Relaxed surfaces of ZnTe4Be3 (P3m1)

Miller indices refer to the conventional cell with roughly a = 4.0 Å, c = 13.3 Å. A slab's termination, or an adsorbate's site, needn't be the most stable one. Unless it was free, the lattice is the bulk crystal's, which may come from another functional.

A (11-20) slab (18 Be, 24 Te and 6 Zn atoms), relaxed in r2SCAN+rVV10:
48
Lattice="7.0149 0 0 0 13.4193 0 0 0 24.3851" pbc="T T F"
Te 1.312 12.308 6.659
Te 5.792 2.637 7.064
Te 1.218 5.866 7.118
Te 5.798 9.111 7.119
Zn 6.267 0.154 7.453
Be 0.847 10.172 7.596
Be 0.819 3.627 7.711
Be 6.192 6.877 7.731
Zn 2.256 13.304 8.882
Be 4.7 3.346 9.138
Be 2.299 6.661 9.149
Be 4.704 9.915 9.142
Te 4.675 12.363 9.072
Te 2.349 2.528 9.176
Te 4.637 5.822 9.213
Te 2.348 9.13 9.176
Te 1.18 12.362 11.084
Te 5.837 2.566 11.184
Be 1.163 3.356 11.199
Te 1.155 5.829 11.18
Be 5.831 6.65 11.217
Te 5.836 9.116 11.193
Be 1.159 9.921 11.194
Zn 5.808 13.366 11.198
Te 2.33 2.566 13.201
Be 4.671 3.356 13.186
Te 4.663 5.829 13.205
Be 2.324 6.65 13.168
Te 2.329 9.116 13.192
Be 4.667 9.921 13.191
Zn 2.3 13.366 13.187
Te 4.687 12.362 13.301
Te 5.856 2.528 15.209
Be 1.193 3.346 15.247
Te 1.13 5.822 15.172
Be 5.807 6.661 15.236
Te 5.855 9.13 15.209
Be 1.196 9.915 15.244
Te 1.168 12.363 15.313
Zn 5.764 13.304 15.503
Be 4.326 3.627 16.675
Be 2.684 6.877 16.654
Be 4.355 10.172 16.789
Zn 2.759 0.154 16.932
Te 2.285 2.637 17.321
Te 4.725 5.866 17.267
Te 2.291 9.111 17.266
Te 4.819 12.308 17.726

A (10-10) slab (9 Be, 12 Te and 3 Zn atoms), relaxed in r2SCAN+rVV10 with the first 8 atoms held:
24
Lattice="4.05 0 0 0 13.4193 0 0 0 22.444" pbc="T T F"
Zn 0 0.011 10.637
Te 0 2.62 10.637
Be 0 6.684 10.637
Te 0 9.136 10.637
Be 2.025 3.417 11.807
Te 2.025 5.873 11.807
Be 2.025 9.938 11.807
Te 2.025 12.375 11.807
Te 2.025 2.789 7.03
Te 2.025 9.198 7.079
Zn 2.025 0.354 7.564
Be 2.025 6.998 7.743
Te 0 12.372 8.178
Be 0 3.366 8.281
Te 0 5.863 8.316
Be 0 9.876 8.271
Te 2.025 2.527 14.136
Be 2.025 6.627 14.154
Te 2.025 9.151 14.153
Zn 2.025 13.214 14.303
Be 0 3.697 14.688
Be 0 10.297 14.792
Te 0 5.919 15.329
Te 0 12.423 15.714

A (11-20) slab (27 Be, 36 Te and 9 Zn atoms), relaxed in r2SCAN+rVV10 with the first 24 atoms held:
72
Lattice="7.0149 0 0 0 13.4193 0 0 0 30.4601" pbc="T T F"
Zn 2.338 0.011 13.205
Te 2.338 2.62 13.205
Be 4.677 3.417 13.205
Te 4.677 5.873 13.205
Be 2.338 6.684 13.205
Te 2.338 9.136 13.205
Be 4.677 9.938 13.205
Te 4.677 12.375 13.205
Zn 5.846 0.011 15.23
Te 5.846 2.62 15.23
Be 1.169 3.417 15.23
Te 1.169 5.873 15.23
Be 5.846 6.684 15.23
Te 5.846 9.136 15.23
Be 1.169 9.938 15.23
Te 1.169 12.375 15.23
Zn 2.338 0.011 17.255
Te 2.338 2.62 17.255
Be 4.677 3.417 17.255
Te 4.677 5.873 17.255
Be 2.338 6.684 17.255
Te 2.338 9.136 17.255
Be 4.677 9.938 17.255
Te 4.677 12.375 17.255
Te 1.33 12.337 6.645
Te 5.806 2.677 7.073
Te 1.237 5.902 7.139
Te 5.813 9.14 7.123
Zn 6.283 0.188 7.424
Be 0.862 10.207 7.597
Be 0.832 3.664 7.721
Be 6.207 6.909 7.741
Zn 2.263 13.336 8.877
Te 4.684 12.392 9.02
Be 4.717 9.947 9.142
Te 2.361 2.561 9.185
Be 4.714 3.382 9.15
Te 4.652 5.858 9.226
Be 2.314 6.698 9.171
Te 2.36 9.167 9.189
Te 1.2 12.41 11.086
Zn 5.822 13.395 11.133
Te 5.844 2.598 11.199
Be 1.164 3.394 11.2
Te 1.171 5.865 11.206
Be 5.855 6.692 11.221
Te 5.851 9.153 11.199
Be 1.17 9.968 11.204
Be 5.855 6.692 19.239
Te 5.844 2.598 19.261
Be 1.164 3.394 19.26
Te 1.171 5.865 19.254
Te 5.851 9.153 19.261
Be 1.17 9.968 19.256
Zn 5.822 13.395 19.327
Te 1.2 12.41 19.374
Te 4.652 5.858 21.234
Te 2.361 2.561 21.275
Be 4.714 3.382 21.31
Be 2.314 6.698 21.289
Te 2.36 9.167 21.271
Be 4.717 9.947 21.318
Te 4.684 12.392 21.44
Zn 2.263 13.336 21.583
Be 0.832 3.664 22.739
Be 6.207 6.909 22.719
Be 0.862 10.207 22.863
Zn 6.283 0.188 23.036
Te 1.237 5.902 23.321
Te 5.813 9.14 23.337
Te 5.806 2.677 23.387
Te 1.33 12.337 23.815
